Relaxed structures: R-3m RbTmO2(0001) on F-43m BAs(111)B

4 cells of RbTmO2(0001) on 4 of BAs(111)B, with [11-20] along [10-1]; the film is strained by −0.7% and −0.7% in the plane and +0.4% along its normal. The learned potential PET-MAD placed the film on the substrate, for up to three pairs of terminations. DFT then relaxed up to 6 Å on each side of the interface, with the rest of the substrate held and the rest of the film rigid, and the same atoms of each slab alone.

The interface (32 As, 32 B, 24 O, 12 Rb and 12 Tm atoms), relaxed in r2SCAN+rVV10:
112
Lattice="6.7606 0 0 -3.3803 5.8548 0 0 0 57.6" pbc="T T F"
As -1.663 2.957 6.796
B -0.207 2.083 8.295
B 3.592 2.073 8.284
B -1.673 4.651 8.348
B 1.708 4.896 8.579
As 0.042 0.033 8.808
As 3.377 0.029 8.807
As 1.701 2.927 8.808
As 5.051 2.939 9.441
B 0.003 0.014 11.012
B 3.379 0.015 11.011
B 1.688 2.916 11.029
B 5.073 2.915 11.36
As 1.693 0.97 11.73
As 5.07 0.942 11.791
As 0.022 3.932 11.788
As 3.355 3.919 11.783
B 1.69 0.976 13.845
B 5.07 0.976 13.845
B 0 3.903 13.845
B 3.38 3.903 13.845
As 0 1.952 14.535
As 3.38 1.952 14.535
As -1.69 4.879 14.535
As 1.69 4.879 14.535
B 0 1.952 16.605
B 3.38 1.952 16.605
B -1.69 4.879 16.605
B 1.69 4.879 16.605
As 0 0 17.295
As 3.38 0 17.295
As -1.69 2.927 17.295
As 1.69 2.927 17.295
B 0 0 19.365
B 3.38 0 19.365
B -1.69 2.927 19.365
B 1.69 2.927 19.365
As 1.69 0.976 20.055
As 5.07 0.976 20.055
As 0 3.903 20.055
As 3.38 3.903 20.055
B 1.69 0.976 22.125
B 5.07 0.976 22.125
B 0 3.903 22.125
B 3.38 3.903 22.125
As 0 1.952 22.815
As 3.38 1.952 22.815
As -1.69 4.879 22.815
As 1.69 4.879 22.815
B 3.38 1.952 24.767
B -0.002 1.943 24.936
B -1.698 4.882 24.937
B 1.694 4.881 24.935
As 3.38 0.057 25.581
As 1.738 2.898 25.578
As 5.022 2.9 25.58
As 3.377 5.854 25.646
B 3.381 0.924 27.467
B 2.484 2.467 27.463
B 4.278 2.469 27.468
B 3.363 5.848 27.701
As 1.637 0.941 28.704
As 5.117 0.949 28.705
As 3.376 3.966 28.662
Rb 1.653 3.134 31.697
Rb -1.707 3.172 31.697
O -0.035 2.127 33.676
O 3.345 2.13 33.669
O -1.725 4.946 33.761
O 1.652 4.942 33.757
Tm 1.655 1.081 34.713
Tm 5.034 1.081 34.706
Tm -0.035 4.025 34.838
Tm 3.344 4.026 34.834
O -0.037 0.147 35.912
O 3.345 0.148 35.913
O -1.727 3.017 35.96
O 1.655 3.018 35.961
Rb -0.037 2.07 38.019
Rb 3.343 2.07 38.019
Rb -1.727 4.997 38.019
Rb 1.653 4.997 38.019
O 1.652 1.094 40.129
O 5.032 1.094 40.129
O -0.038 4.022 40.129
O 3.342 4.022 40.129
Tm -0.038 0.118 41.262
Tm 3.342 0.118 41.262
Tm -1.728 3.046 41.262
Tm 1.652 3.046 41.262
O -0.038 2.07 42.395
O 3.343 2.07 42.395
O -1.728 4.998 42.395
O 1.653 4.998 42.395
Rb 1.653 1.094 44.504
Rb 5.034 1.094 44.504
Rb -0.037 4.022 44.504
Rb 3.343 4.022 44.504
O -0.042 0.081 46.609
O 3.339 0.081 46.609
O -1.733 3.076 46.559
O 1.648 3.076 46.559
Tm -0.04 2.058 47.711
Tm 3.34 2.058 47.711
Tm -1.731 5.006 47.857
Tm 1.65 5.006 47.857
O 1.65 1.145 48.876
O 5.03 1.145 48.876
O -0.04 3.955 48.974
O 3.34 3.955 48.974
Rb 1.651 2.911 50.828
Rb 5.031 2.911 50.828

The strained slab of R-3m RbTmO2(0001) alone (24 O, 12 Rb and 12 Tm atoms), relaxed in r2SCAN+rVV10:
48
Lattice="6.7606 0 0 -3.3803 5.8548 0 0 0 33.6" pbc="T T F"
Rb -1.737 3.177 7.376
Rb 1.643 3.177 7.376
O -0.047 2.14 9.156
O 3.333 2.14 9.156
O -1.738 4.947 9.258
O 1.643 4.947 9.258
Tm 1.643 1.078 10.254
Tm 5.023 1.078 10.254
Tm -0.047 4.035 10.391
Tm 3.333 4.035 10.391
O -0.047 0.156 11.427
O 3.333 0.156 11.427
O -1.738 3.017 11.477
O 1.643 3.017 11.477
Rb -0.046 2.071 13.56
Rb 3.334 2.071 13.56
Rb -1.737 4.999 13.56
Rb 1.644 4.999 13.56
O 1.643 1.095 15.67
O 5.023 1.095 15.67
O -0.047 4.023 15.67
O 3.333 4.023 15.67
Tm -0.047 0.119 16.803
Tm 3.333 0.119 16.803
Tm -1.737 3.047 16.803
Tm 1.643 3.047 16.803
O -0.047 2.071 17.936
O 3.333 2.071 17.936
O -1.737 4.999 17.936
O 1.643 4.999 17.936
Rb 1.644 1.095 20.045
Rb 5.024 1.095 20.045
Rb -0.046 4.023 20.045
Rb 3.334 4.023 20.045
O -1.742 3.077 22.1
O 1.638 3.077 22.1
O 3.329 0.082 22.15
O 6.71 0.082 22.15
Tm -0.049 2.059 23.252
Tm 3.331 2.059 23.252
Tm -1.74 5.008 23.398
Tm 1.64 5.008 23.398
O 1.641 1.146 24.417
O 5.021 1.146 24.417
O -0.05 3.956 24.515
O 3.331 3.956 24.515
Rb 1.641 2.912 26.369
Rb 5.021 2.912 26.369

The interface (32 As, 32 B, 24 O, 12 Rb and 12 Tm atoms), relaxed in r2SCAN+rVV10:
112
Lattice="6.7606 0 0 -3.3803 5.8548 0 0 0 56" pbc="T T F"
B 1.694 1.057 6.97
B 0.07 3.866 6.968
B 3.316 3.871 6.971
As -0.113 1.885 7.112
As 3.495 1.893 7.11
As 1.692 5.016 7.11
As -1.687 4.883 7.171
B -0.004 1.949 9.259
B 3.39 1.949 9.26
B -1.687 4.881 9.317
B 1.693 4.89 9.259
As -0.001 0.005 9.966
As 3.387 0.005 9.965
As -1.688 2.926 9.965
As 1.693 2.931 9.951
B 0 0 12.023
B 3.38 0 12.023
B -1.69 2.927 12.023
B 1.69 2.927 12.023
As 1.69 0.976 12.713
As 5.07 0.976 12.713
As 0 3.903 12.713
As 3.38 3.903 12.713
B 1.69 0.976 14.783
B 5.07 0.976 14.783
B 0 3.903 14.783
B 3.38 3.903 14.783
As 0 1.952 15.473
As 3.38 1.952 15.473
As -1.69 4.879 15.473
As 1.69 4.879 15.473
B 0 1.952 17.543
B 3.38 1.952 17.543
B -1.69 4.879 17.543
B 1.69 4.879 17.543
As 0 0 18.233
As 3.38 0 18.233
As -1.69 2.927 18.233
As 1.69 2.927 18.233
B 0 0 20.303
B 3.38 0 20.303
B -1.69 2.927 20.303
B 1.69 2.927 20.303
As 1.69 0.976 20.993
As 5.07 0.976 20.993
As 0 3.903 20.993
As 3.38 3.903 20.993
B 1.709 0.963 23.057
B 5.049 0.963 23.056
B -0.002 3.924 23.056
B 3.379 3.9 23.087
As -0.001 1.95 23.63
As 3.379 1.945 23.793
As -1.688 4.879 23.789
As 1.685 4.879 23.788
B -0.002 1.951 25.587
B 3.378 1.858 25.891
B -1.612 4.919 25.884
B 1.609 4.919 25.884
As 1.692 2.925 26.582
As 5.064 2.924 26.582
As 3.379 5.849 26.572
As -0.002 5.852 26.759
B -0.002 1.952 27.288
Rb -1.675 4.91 29.938
Rb 1.7 4.906 29.937
O 0.014 3.866 31.844
O 3.395 3.864 31.845
O 1.704 0.822 31.938
O 5.085 0.821 31.937
Tm 1.705 2.812 32.9
Tm 5.085 2.812 32.899
Tm 0.015 5.761 33.031
Tm 3.395 5.76 33.032
O 0.014 1.882 34.096
O 3.395 1.883 34.097
O -1.676 4.748 34.145
O 1.704 4.749 34.146
Rb 1.705 0.874 36.208
Rb 5.085 0.874 36.208
Rb 0.015 3.802 36.208
Rb 3.395 3.802 36.208
O 1.704 2.826 38.318
O 5.084 2.826 38.318
O 0.014 5.753 38.318
O 3.394 5.753 38.318
Tm 0.014 1.85 39.45
Tm 3.394 1.85 39.45
Tm -1.676 4.777 39.45
Tm 1.704 4.777 39.45
O 1.704 0.874 40.583
O 5.085 0.874 40.583
O 0.014 3.802 40.583
O 3.394 3.802 40.583
Rb 1.705 2.826 42.692
Rb 5.085 2.826 42.692
Rb 0.015 5.753 42.692
Rb 3.395 5.753 42.692
O -1.681 4.808 44.747
O 1.699 4.808 44.747
O 0.01 1.812 44.798
O 3.39 1.812 44.798
Tm 0.012 3.79 45.9
Tm 3.392 3.79 45.9
Tm 1.701 0.883 46.045
Tm 5.082 0.883 46.045
O 1.702 2.876 47.065
O 5.082 2.876 47.065
O 0.011 5.686 47.163
O 3.392 5.686 47.163
Rb -1.678 4.642 49.016
Rb 1.702 4.642 49.016
